Relaxed structures: Fm-3m ScSe(100) on I4/mmm In(110)

4 cells of ScSe(100) on 5 of In(110), with [01-1] along [3-3-1]; the film is strained by −3.2% and −4.1% in the plane and +1.1% along its normal. The learned potential PET-MAD placed the film on the substrate, for up to three pairs of terminations. DFT then relaxed up to 6 Å on each side of the interface, with the rest of the substrate held and the rest of the film rigid, and the same atoms of each slab alone.

The interface (25 In, 20 Sc and 20 Se atoms), relaxed in r2SCAN+rVV10:
65
Lattice="3.2605 6.6448 0 -6.6761 3.3224 0 0 0 38.4" pbc="T T F"
In -6.675 3.321 7.36
In -3.352 3.321 7.36
In -0.03 3.321 7.36
In -3.383 6.644 7.36
In -0.061 6.643 7.36
In -1.676 1.656 9.696
In -5.029 4.978 9.696
In -1.707 4.978 9.696
In 1.616 4.978 9.696
In -1.738 8.301 9.696
In 0 0 12.03
In -3.354 3.322 12.03
In -0.031 3.322 12.03
In -3.385 6.645 12.03
In -0.062 6.645 12.03
In -5.043 5.018 14.433
In -1.688 1.631 14.481
In 1.512 5.023 14.502
In -1.728 5.102 14.504
In -1.683 8.347 14.502
In -6.59 3.307 16.781
In -0.134 3.257 16.788
In -3.312 3.491 16.791
In -3.534 6.773 16.783
In -0.082 6.712 16.951
Sc -5.062 5.046 18.921
Sc -1.726 3.387 19.393
Sc -3.434 8.37 19.385
Sc -0.094 6.709 20.033
Se -0.812 0.929 20.076
Se -4.243 2.612 20.083
Se 0.791 4.162 20.08
Se -2.638 5.846 20.078
Se -1.727 3.39 22.686
Se -0.096 6.712 22.744
Se -3.435 8.374 22.688
Sc -0.874 0.9 22.819
Sc -4.211 2.556 22.823
Sc 0.758 4.222 22.822
Se -5.064 5.051 22.76
Sc -2.58 5.88 22.82
Se -0.872 0.899 25.512
Se -4.21 2.561 25.512
Sc -1.726 3.391 25.512
Se 0.758 4.222 25.512
Sc -5.064 5.053 25.512
Se -2.58 5.883 25.512
Sc -0.096 6.714 25.512
Sc -3.434 8.375 25.512
Se -1.732 3.379 28.165
Se -5.07 5.04 28.165
Se -0.101 6.702 28.165
Se -3.439 8.363 28.165
Sc -0.877 0.887 28.419
Sc -4.215 2.548 28.419
Sc 0.754 4.209 28.419
Sc -2.584 5.87 28.419
Sc -1.735 3.382 30.749
Sc -5.073 5.043 30.749
Sc -0.105 6.704 30.749
Sc -3.443 8.366 30.749
Se -0.881 0.889 31.226
Se -4.219 2.55 31.226
Se 0.749 4.212 31.226
Se -2.589 5.873 31.226

The strained slab of Fm-3m ScSe(100) alone (20 Sc and 20 Se atoms), relaxed in r2SCAN+rVV10:
40
Lattice="3.2605 6.6448 0 -6.6761 3.3224 0 0 0 25.6" pbc="T T F"
Se -0.874 0.912 6.804
Se -4.212 2.573 6.804
Se 0.756 4.234 6.804
Se -2.581 5.896 6.804
Sc -1.728 3.404 7.482
Sc -5.065 5.065 7.482
Sc -0.097 6.726 7.482
Sc -3.436 8.387 7.482
Sc -0.874 0.911 9.581
Sc -4.212 2.573 9.581
Sc 0.757 4.234 9.581
Sc -2.582 5.895 9.581
Se -1.727 3.404 10.142
Se -5.066 5.065 10.142
Se -0.098 6.726 10.142
Se -3.435 8.387 10.142
Se -0.873 0.915 12.82
Se -4.211 2.577 12.82
Sc -1.727 3.407 12.82
Se 0.757 4.238 12.82
Sc -5.065 5.069 12.82
Se -2.581 5.899 12.82
Sc -0.097 6.73 12.82
Sc -3.435 8.391 12.82
Se -1.733 3.395 15.474
Se -5.071 5.056 15.474
Se -0.102 6.718 15.474
Se -3.44 8.379 15.474
Sc -0.878 0.903 15.728
Sc -4.215 2.564 15.728
Sc 0.753 4.225 15.728
Sc -2.585 5.886 15.728
Sc -1.736 3.398 18.057
Sc -5.074 5.059 18.057
Sc -0.106 6.721 18.057
Sc -3.444 8.382 18.057
Se -0.882 0.905 18.535
Se -4.22 2.567 18.535
Se 0.748 4.228 18.535
Se -2.59 5.889 18.535
